Relaxed structures: I4/mcm Mo5Si3(101) on I4/mmm NbPd3(112)

1 cell of Mo5Si3(101) on 2 of NbPd3(112), with [11-1] along [1-31]; the film is strained by +2.0% and +0.8% in the plane and −0.9% along its normal. The learned potential PET-MAD placed the film on the substrate, for up to three pairs of terminations. DFT then relaxed up to 6 Å on each side of the interface, with the rest of the substrate held and the rest of the film rigid, and the same atoms of each slab alone.

The interface (30 Mo, 12 Nb, 36 Pd and 18 Si atoms), relaxed in r2SCAN+rVV10:
96
Lattice="4.8551 5.5102 0 -4.8551 5.5102 0 0 0 38.4" pbc="T T F"
Pd -0.567 1.378 6.925
Pd -0.567 4.139 6.929
Pd -2.96 5.511 6.862
Pd 1.896 5.511 6.862
Pd -0.567 6.888 6.925
Pd -0.567 9.649 6.929
Nb 1.923 2.757 7.093
Nb 1.923 8.267 7.093
Nb -1.415 5.51 9.092
Nb 3.44 5.51 9.092
Pd 1.03 1.377 9.194
Pd -1.377 2.754 9.178
Pd 1.031 4.133 9.195
Pd 1.03 6.887 9.194
Pd -1.377 8.265 9.178
Pd 1.031 9.643 9.195
Nb 0.165 2.755 11.443
Pd -2.263 4.133 11.443
Pd 2.592 4.133 11.443
Pd -4.69 5.51 11.443
Pd 0.165 5.51 11.443
Pd -2.263 6.888 11.443
Pd 2.592 6.888 11.443
Nb 0.165 8.265 11.443
Pd -0.712 1.374 13.697
Pd 1.713 2.746 13.689
Pd -0.709 4.133 13.698
Nb -3.143 5.503 13.713
Nb 1.737 5.51 13.724
Pd -0.701 6.887 13.693
Pd 1.709 8.276 13.688
Pd -0.715 9.646 13.704
Nb -1.548 2.734 15.936
Pd 0.868 4.127 15.938
Pd -1.613 5.525 15.936
Pd 0.884 6.895 15.949
Nb -1.549 8.264 15.943
Pd 0.863 1.362 15.955
Pd 3.279 5.524 15.985
Pd 0.845 9.651 15.962
Pd -0.063 2.68 18.149
Pd -2.44 4.096 18.148
Pd 2.43 4.157 18.193
Nb -0.066 5.526 18.178
Pd -2.468 6.908 18.241
Pd -0.07 8.234 18.191
Pd 2.378 6.889 18.286
Nb -4.843 5.52 18.802
Si 1.137 9.079 20.231
Mo 0.609 4.233 20.274
Mo -1.935 5.416 20.445
Si 2.715 5.562 20.355
Si 1.164 1.813 20.514
Mo -1.432 8.544 20.52
Mo -1.373 2.541 20.64
Mo 0.573 6.824 21.252
Mo 0.04 10.931 21.86
Si -0.514 4.725 22.482
Mo 2.037 4.214 22.618
Mo -2.162 6.686 22.559
Si 2.745 6.674 22.614
Mo -2.886 3.7 22.79
Si -0.482 8.683 22.986
Mo 0.083 2.409 23.314
Mo 0.564 6.607 24.104
Si -3.747 5.794 24.41
Mo 3.517 5.304 24.715
Mo -2.132 7.822 24.782
Si 2.759 7.818 24.786
Mo -1.393 4.854 24.915
Si 1.08 4.347 25.157
Mo 0.553 9.065 25.543
Mo 0.062 2.195 26.215
Si -0.463 6.909 26.596
Si -2.121 3.466 26.932
Mo 2.005 6.417 26.852
Mo 2.749 3.444 26.952
Mo -2.862 5.991 27.062
Si 4.379 5.482 27.325
Mo 0.075 4.662 27.718
Mo 0.568 8.867 28.339
Si 1.093 2.521 28.749
Mo -1.395 2.037 28.927
Si -2.118 4.623 29.089
Mo 2.754 4.576 29.172
Mo -1.371 7.107 29.246
Si 1.116 6.57 29.331
Mo -4.291 5.792 29.922
Mo 0.013 4.428 30.503
Mo 2.018 8.624 30.924
Si -0.502 9.294 31.093
Mo 2.072 2.593 31.176
Mo 2.599 5.788 31.278
Si -0.501 2.1 31.436
Si -2.18 5.606 31.431
Mo 0.035 6.865 31.589

The strained slab of I4/mcm Mo5Si3(101) alone (30 Mo and 18 Si atoms), relaxed in r2SCAN+rVV10:
48
Lattice="4.8551 5.5102 0 -4.8551 5.5102 0 0 0 25.6" pbc="T T F"
Mo 0.468 4.517 7.018
Si 2.779 5.613 7.245
Si 1.103 9.212 7.197
Mo -1.986 5.549 7.32
Mo -1.403 8.604 7.511
Si 1.082 2.106 7.624
Mo -1.448 2.647 7.73
Mo 0.611 6.845 8.152
Mo -4.792 5.542 8.785
Si -0.539 4.722 9.287
Mo 1.93 4.163 9.456
Mo -2.14 6.718 9.459
Si 2.74 6.64 9.57
Mo -2.853 3.737 9.713
Si -0.486 8.753 9.915
Mo 0.091 2.466 10.304
Mo 0.56 6.622 11.004
Si -3.737 5.805 11.323
Mo 3.532 5.298 11.625
Mo -2.113 7.825 11.708
Si 2.758 7.826 11.717
Mo -1.372 4.884 11.844
Si 1.092 4.357 12.079
Mo 0.564 9.074 12.464
Mo 0.074 2.205 13.136
Si -0.451 6.918 13.518
Mo 2.016 6.426 13.773
Si -2.11 3.476 13.854
Mo 2.761 3.453 13.874
Mo -2.85 6 13.983
Si 4.391 5.491 14.246
Mo 0.086 4.671 14.639
Mo 0.58 8.877 15.26
Si 1.105 2.531 15.671
Mo -1.383 2.046 15.848
Si -2.107 4.633 16.011
Mo 2.766 4.585 16.093
Mo -1.359 7.116 16.167
Si 1.127 6.58 16.253
Mo -4.28 5.801 16.843
Mo 0.025 4.437 17.424
Mo 2.03 8.633 17.846
Si -0.49 9.304 18.015
Mo 2.084 2.602 18.098
Mo 2.611 5.798 18.199
Si -0.489 2.11 18.358
Si -2.168 5.615 18.352
Mo 0.046 6.875 18.51

The interface (30 Mo, 12 Nb, 36 Pd and 18 Si atoms), relaxed in r2SCAN+rVV10:
96
Lattice="4.8551 5.5102 0 -4.8551 5.5102 0 0 0 38.4" pbc="T T F"
Pd -2.96 5.511 6.623
Pd 1.896 5.511 6.623
Pd -0.567 1.378 6.686
Pd -0.567 4.139 6.69
Pd -0.567 6.888 6.686
Pd -0.567 9.649 6.69
Nb 1.923 2.757 6.854
Nb 1.923 8.267 6.854
Pd -1.377 2.754 8.94
Nb -1.415 5.51 8.853
Nb 3.44 5.51 8.853
Pd -1.377 8.265 8.94
Pd 1.03 1.377 8.955
Pd 1.031 4.133 8.956
Pd 1.03 6.887 8.955
Pd 1.031 9.643 8.956
Nb 0.165 2.755 11.204
Pd -2.263 4.133 11.204
Pd 2.592 4.133 11.204
Pd -4.69 5.51 11.204
Pd 0.165 5.51 11.204
Pd -2.263 6.888 11.204
Pd 2.592 6.888 11.204
Nb 0.165 8.265 11.204
Pd 1.703 2.751 13.449
Pd -0.708 1.378 13.456
Pd -0.718 4.138 13.461
Nb -3.138 5.51 13.49
Nb 1.725 5.513 13.487
Pd -0.71 6.884 13.458
Pd 1.705 8.269 13.463
Pd -0.713 9.651 13.455
Pd 0.838 1.383 15.745
Nb -1.536 2.752 15.694
Pd 0.852 4.131 15.705
Pd -1.598 5.54 15.736
Pd 3.263 5.528 15.715
Pd 0.868 6.88 15.724
Nb -1.541 8.267 15.66
Pd 0.846 9.669 15.713
Pd -2.447 4.112 17.888
Pd 2.412 4.179 17.912
Pd -0.067 8.215 17.909
Pd -0.024 2.815 18.01
Pd 2.417 6.92 17.994
Pd -2.486 6.951 17.954
Nb -0.001 5.514 18.19
Nb -0.001 0.099 18.524
Si 1.026 9.107 19.905
Si 2.514 5.471 19.97
Mo -2.057 5.468 20.087
Mo -1.492 8.529 20.172
Si 1.02 2.062 20.313
Mo -1.514 2.609 20.33
Mo 0.515 6.785 20.818
Mo -0.064 10.946 21.431
Si -0.528 4.657 21.879
Mo 1.92 4.127 22.153
Mo -2.207 6.644 22.201
Si 2.656 6.614 22.209
Mo -2.925 3.689 22.397
Si -0.542 8.699 22.608
Mo -0.009 2.398 22.907
Mo 0.5 6.583 23.685
Si -3.83 5.769 24.017
Mo 3.437 5.277 24.282
Mo -2.201 7.793 24.382
Si 2.683 7.794 24.386
Mo -1.44 4.821 24.48
Si 1.04 4.318 24.743
Mo 0.482 9.042 25.13
Mo -0.009 2.173 25.802
Si -0.534 6.886 26.183
Mo 1.934 6.394 26.439
Si -2.188 3.417 26.544
Mo 2.667 3.416 26.543
Mo -2.928 5.951 26.65
Si 4.293 5.435 26.852
Mo -0.004 4.647 27.29
Mo 0.489 8.849 27.936
Si 1.02 2.531 28.336
Mo -1.471 2.006 28.555
Si -2.18 4.574 28.696
Mo 2.67 4.585 28.737
Mo -1.482 7.074 28.824
Si 1.02 6.574 28.958
Mo -4.4 5.771 29.403
Mo 0.001 4.422 30.079
Mo 1.847 8.662 30.584
Si -0.691 9.139 30.588
Mo 1.908 2.478 30.818
Mo 2.619 5.799 30.888
Si -2.092 5.576 31.044
Si -0.648 2.233 31.194
Mo 0.087 6.846 31.282
Mo -4.433 5.562 31.813

The strained slab of I4/mcm Mo5Si3(101) alone (30 Mo and 18 Si atoms), relaxed in r2SCAN+rVV10:
48
Lattice="4.8551 5.5102 0 -4.8551 5.5102 0 0 0 25.6" pbc="T T F"
Si 0.94 9.147 6.793
Mo -2.199 5.481 7.027
Si 2.601 5.524 6.962
Mo -1.493 8.54 7.144
Si 0.92 2.159 7.321
Mo -1.623 2.607 7.355
Mo 0.556 6.876 7.871
Mo 4.834 5.487 8.404
Si -0.556 4.7 8.717
Mo 1.895 4.144 9.088
Mo -2.25 6.668 9.077
Si 2.664 6.606 9.192
Mo -2.929 3.701 9.335
Si -0.554 8.736 9.548
Mo -0.037 2.469 9.854
Mo 0.472 6.601 10.615
Si -3.832 5.807 10.954
Mo 3.448 5.294 11.224
Mo -2.202 7.811 11.323
Si 2.664 7.815 11.335
Mo -1.45 4.845 11.404
Si 1.033 4.338 11.686
Mo 0.471 9.061 12.068
Mo -0.019 2.192 12.741
Si -0.544 6.906 13.122
Mo 1.923 6.413 13.378
Si -2.199 3.436 13.483
Mo 2.657 3.435 13.482
Mo -2.938 5.97 13.589
Si 4.283 5.454 13.791
Mo -0.015 4.666 14.229
Mo 0.479 8.868 14.875
Si 1.01 2.55 15.275
Mo -1.481 2.025 15.494
Si -2.19 4.593 15.635
Mo 2.66 4.604 15.675
Mo -1.493 7.093 15.763
Si 1.01 6.594 15.896
Mo -4.411 5.79 16.342
Mo -0.01 4.441 17.018
Mo 1.837 8.681 17.522
Si -0.702 9.158 17.527
Mo 1.898 2.497 17.757
Mo 2.609 5.818 17.827
Si -2.103 5.595 17.983
Si -0.658 2.252 18.133
Mo 0.077 6.865 18.221
Mo -4.444 5.581 18.752

The interface (30 Mo, 12 Nb, 36 Pd and 18 Si atoms), relaxed in r2SCAN+rVV10:
96
Lattice="4.8551 5.5102 0 -4.8551 5.5102 0 0 0 38.4" pbc="T T F"
Pd -2.96 5.511 6.723
Pd 1.896 5.511 6.723
Pd -0.567 1.378 6.786
Pd -0.567 4.139 6.79
Pd -0.567 6.888 6.786
Pd -0.567 9.649 6.79
Nb 1.923 2.757 6.953
Nb 1.923 8.267 6.953
Pd -1.377 2.754 9.039
Nb -1.415 5.51 8.953
Nb 3.44 5.51 8.953
Pd -1.377 8.265 9.039
Pd 1.03 1.377 9.055
Pd 1.031 4.133 9.056
Pd 1.03 6.887 9.055
Pd 1.031 9.643 9.056
Nb 0.165 2.755 11.304
Pd -2.263 4.133 11.304
Pd 2.592 4.133 11.304
Pd -4.69 5.51 11.304
Pd 0.165 5.51 11.304
Pd -2.263 6.888 11.304
Pd 2.592 6.888 11.304
Nb 0.165 8.265 11.304
Pd -0.678 1.411 13.537
Pd 1.724 2.755 13.55
Pd -0.749 4.136 13.536
Nb -3.152 5.501 13.604
Nb 1.732 5.51 13.551
Pd -0.698 6.854 13.551
Pd 1.71 8.252 13.608
Pd -0.687 9.637 13.564
Pd 0.721 4.116 15.724
Pd 3.297 5.628 15.694
Nb -1.527 8.166 15.722
Pd 0.876 1.385 15.871
Nb -1.588 2.752 15.893
Pd -1.63 5.481 15.888
Pd 0.818 6.835 15.879
Pd 0.841 9.639 15.934
Pd 2.447 4.152 17.57
Pd -2.385 6.808 18.149
Pd 2.415 6.783 18.113
Pd -0.041 8.18 18.127
Pd 0.032 2.764 18.22
Pd -2.443 4.103 18.316
Nb 0.014 5.448 18.266
Nb -0.001 11.013 18.469
Mo 2.729 3.752 19.852
Mo -1.655 2.423 20.312
Si -0.984 7.156 20.352
Si 0.407 3.738 20.605
Mo 0.658 9.163 20.599
Mo -3.606 6.764 20.653
Mo 1.339 6.143 20.84
Si 3.852 5.643 21.1
Mo -1.657 4.971 21.439
Mo 2.723 3.57 22.34
Si 2.149 8.341 22.617
Mo -0.21 2.337 22.845
Si 0.517 4.824 22.875
Mo 0.564 10.312 22.86
Mo -0.205 7.332 23.033
Si -2.706 6.8 23.22
Mo 2.719 6.078 23.63
Mo -1.64 4.737 24.355
Si -1.072 9.46 24.731
Mo 1.294 3.447 24.979
Mo -4.318 5.963 25.063
Si 0.532 5.961 25.062
Mo 1.266 8.491 25.17
Si -1.12 2.488 25.423
Mo -1.647 7.205 25.809
Mo 2.717 5.846 26.481
Si -2.663 5.05 26.863
Mo -0.199 4.551 27.124
Mo 0.543 1.579 27.21
Si 0.532 7.11 27.198
Mo -0.202 9.636 27.323
Si 2.193 3.604 27.562
Mo -2.124 2.799 27.986
Mo -1.628 6.971 28.637
Si 3.746 6.164 29.025
Mo 1.271 5.698 29.19
Si 0.524 8.282 29.344
Mo 0.585 2.744 29.397
Mo -3.59 5.251 29.475
Si -1.102 4.721 29.768
Mo 3.202 3.903 30.174
Mo -2.184 2.557 30.668
Mo -0.05 6.768 31.188
Si -2.605 7.246 31.195
Mo -0.11 0.785 31.403
Mo 0.589 3.887 31.473
Si 0.556 9.32 31.588
Si 2.248 5.771 31.7

The strained slab of I4/mcm Mo5Si3(101) alone (30 Mo and 18 Si atoms), relaxed in r2SCAN+rVV10:
48
Lattice="4.8551 5.5102 0 -4.8551 5.5102 0 0 0 25.6" pbc="T T F"
Mo 2.751 3.768 6.881
Mo -1.83 2.527 7.397
Si -0.979 7.119 7.473
Si 0.408 3.739 7.617
Mo 0.557 9.136 7.756
Mo -3.518 6.785 7.924
Si 3.895 5.741 7.981
Mo 1.374 6.178 8.086
Mo -1.631 4.968 8.601
Mo 2.748 3.603 9.303
Si 2.133 8.323 9.708
Mo -0.225 2.277 9.868
Mo 0.506 10.307 9.941
Si 0.517 4.789 9.985
Mo -0.208 7.348 10.15
Si -2.695 6.829 10.362
Mo 2.714 6.065 10.723
Mo -1.662 4.719 11.448
Si -1.094 9.451 11.819
Mo 1.278 3.427 12.051
Si 0.526 5.949 12.156
Mo -4.325 5.952 12.158
Mo 1.26 8.479 12.265
Si -1.126 2.477 12.518
Mo -1.654 7.194 12.903
Mo 2.711 5.835 13.575
Si -2.669 5.038 13.957
Mo -0.206 4.539 14.219
Mo 0.536 1.568 14.305
Si 0.525 7.099 14.292
Mo -0.209 9.625 14.418
Si 2.187 3.592 14.657
Mo -2.13 2.787 15.08
Mo -1.635 6.959 15.732
Si 3.74 6.152 16.119
Mo 1.264 5.687 16.285
Si 0.518 8.271 16.438
Mo 0.579 2.732 16.491
Mo -3.596 5.24 16.57
Si -1.108 4.709 16.862
Mo 3.196 3.891 17.268
Mo -2.191 2.545 17.762
Mo -0.056 6.756 18.282
Si -2.611 7.234 18.29
Mo -0.116 0.774 18.497
Mo 0.583 3.876 18.567
Si 0.55 9.309 18.682
Si 2.242 5.76 18.795
